Relaxed structures from a DFT study of interstitial H in amorphous In-Ga oxide (In:Ga = 2:1)

They can include metastable forms and reference structures, such as a clean host or a free molecule. Learned potentials proposed many of the starting structures, and made any amorphous part.

A periodic cell (Ga24HIn48O108, charge -1), relaxed in HSE06:
181
Lattice="13.1928 0 0 0 13.1928 0 0 0 13.1928" pbc="T T T"
O 12.32 8.039 0.02
O 4.508 10.512 0.06
O 9.284 3.226 0.203
In 4.678 7.091 0.281
In 8.269 9.238 0.346
In 11.268 12.153 0.271
O 3.964 2.735 0.399
Ga 0.328 1.63 0.516
O 6.632 2.584 0.655
In 3.178 11.954 0.705
O 9.572 0.504 0.848
Ga 10.849 7.094 0.842
O 6.571 8.015 0.784
In 8.044 12.305 0.759
In 0.465 9.624 0.881
O 5.526 5.385 1.187
In 7.514 6.137 1.242
O 1.75 0.276 1.268
Ga 10.711 4.163 1.267
O 12.304 0.593 1.449
Ga 5.276 3.644 1.384
O 4.604 0.264 1.461
O 1.403 2.883 1.548
O 7.114 10.681 1.614
O 9.643 5.747 1.69
O 3.827 8.199 1.748
In 5.278 9.643 1.823
O 12.104 10.844 1.82
In 8.369 2.097 1.851
O 1.831 10.838 1.944
O 1.03 7.677 2.002
O 12.2 4.979 2.244
O 9.102 8.943 2.226
In 3.082 1.615 2.315
O 10.343 2.728 2.43
O 7.379 0.24 2.512
O 11.293 7.667 2.599
In 0.371 12.422 2.597
Ga 0.406 3.901 2.704
O 4.3 11.323 2.815
O 4.4 3.193 2.968
Ga 5.62 12.705 2.995
In 10.821 9.786 3.054
Ga 11.406 1.449 3.248
O 7.451 6.389 3.26
O 7.391 3.124 3.381
In 2.67 7.72 3.441
O 1.54 5.07 3.535
In 12.938 6.682 3.479
O 12.862 2.556 3.741
In 9.59 6.461 3.689
In 7.901 9.839 3.724
O 6.012 8.893 3.793
Ga 2.716 10.884 3.8
O 9.4 11.267 3.774
O 4.237 6.381 3.888
O 12.059 13.05 3.948
O 4.885 0.839 4.074
Ga 5.951 7.001 4.086
O 2.23 1.116 4.178
Ga 5.837 2.474 4.298
O 6.558 11.671 4.34
In 3.413 4.551 4.437
O 1.097 11.547 4.366
O 9.793 1.367 4.475
In 8.353 12.926 4.479
O 9.555 4.587 4.589
O 3.31 9.35 4.582
Ga 8.658 2.963 4.792
O 11.835 9.743 4.842
O 1.027 7.529 4.881
O 9.117 8.136 4.862
O 11.446 6.469 5.13
Ga 3.49 0.388 5.347
O 5.276 3.92 5.274
O 7.185 1.585 5.351
In 5.331 10.276 5.398
In 0.771 2.13 5.456
In 12.486 11.61 5.471
O 3.564 11.736 5.488
O 2.378 3.463 5.935
O 6.476 6.849 5.872
In 10.985 4.605 6.058
In 10.835 8.397 6.141
O 7.402 9.696 6.078
Ga 7.875 7.924 6.31
O 12.161 2.819 6.39
In 10.392 1.144 6.583
O 9.306 3.012 6.569
O 8.779 12.888 6.59
O 4.431 1.148 6.746
O 3.757 6.13 6.728
Ga 0.756 7.64 6.684
O 12.023 13.14 6.806
O 1.755 0.854 6.867
In 5.585 5.127 6.877
In 2.531 10.618 7.029
In 6.49 0.684 7.07
O 4.596 9.738 7.274
O 10.39 10.245 7.263
O 0.49 11.117 7.302
O 6.407 11.848 7.426
O 9.25 7.581 7.491
O 2.1 8.623 7.459
In 8.418 10.992 7.479
Ga 3.037 2.14 7.553
O 0.646 6.004 7.553
O 12.377 8.232 7.581
In 2.373 4.897 7.664
O 4.182 3.65 8.041
O 7.239 4.744 7.969
In 3.981 7.814 7.97
O 11.146 4.818 8.101
In 0.408 13.077 8.243
O 1.394 3.202 8.342
In 12.222 3.067 8.508
In 8.645 3.233 8.53
In 12.05 10.189 8.478
O 3.411 11.822 8.532
Ga 5.151 11.175 8.589
O 7.148 1.735 8.706
O 10.331 1.856 8.66
O 5.797 7.106 8.73
In 12.457 6.122 9.146
Ga 9.337 8.19 9.233
O 8.067 9.677 9.153
O 12.912 1.416 9.498
O 3.248 1.465 9.476
Ga 6.981 5.673 9.534
O 2.905 6.26 9.463
O 12 12.035 9.569
H 2.023 6.509 9.818
In 4.758 2.999 9.902
O 8.889 12.277 9.949
O 5.52 12.611 9.944
In 10.64 0.368 10.04
O 5.084 10.005 10.024
O 10.733 7 10.078
O 1.448 12.56 10.142
Ga 3.327 12.879 10.081
O 8.029 7.132 10.199
O 0.023 9.808 10.221
In 1.434 2.449 10.254
O 12.729 4.204 10.329
O 8.485 4.427 10.252
In 6.36 8.454 10.332
O 10.365 9.537 10.279
In 7.327 0.495 10.421
O 5.596 4.849 10.477
In 2.101 8.965 10.483
O 0.407 7.106 10.661
Ga 8.892 10.614 10.787
O 3.087 3.892 10.902
Ga 4.006 5.752 10.945
Ga 0.097 11.587 10.887
O 6.064 2.128 11.224
In 11.928 8.408 11.225
O 8.951 1.681 11.261
O 4.931 7.343 11.445
In 9.387 6.047 11.511
O 7.364 9.923 11.702
In 5.519 11.256 11.661
O 3.777 12.862 11.941
O 11.351 0.434 11.954
In 7.66 3.4 11.988
Ga 12.41 4.333 12.114
O 1.234 2.153 12.222
O 6.756 12.861 12.424
O 7.724 5.395 12.565
O 1.718 8.863 12.589
O 13.017 11.295 12.635
Ga 10.249 1.74 12.715
O 3.105 5.898 12.674
In 5.191 1.122 12.848
O 11.05 5.443 12.753
O 9.603 7.772 12.815
O 9.485 11.073 12.819
In 2.374 3.852 12.908
O 0.641 4.989 13.031
In 1.158 6.944 13.021
O 11.874 2.882 13.185
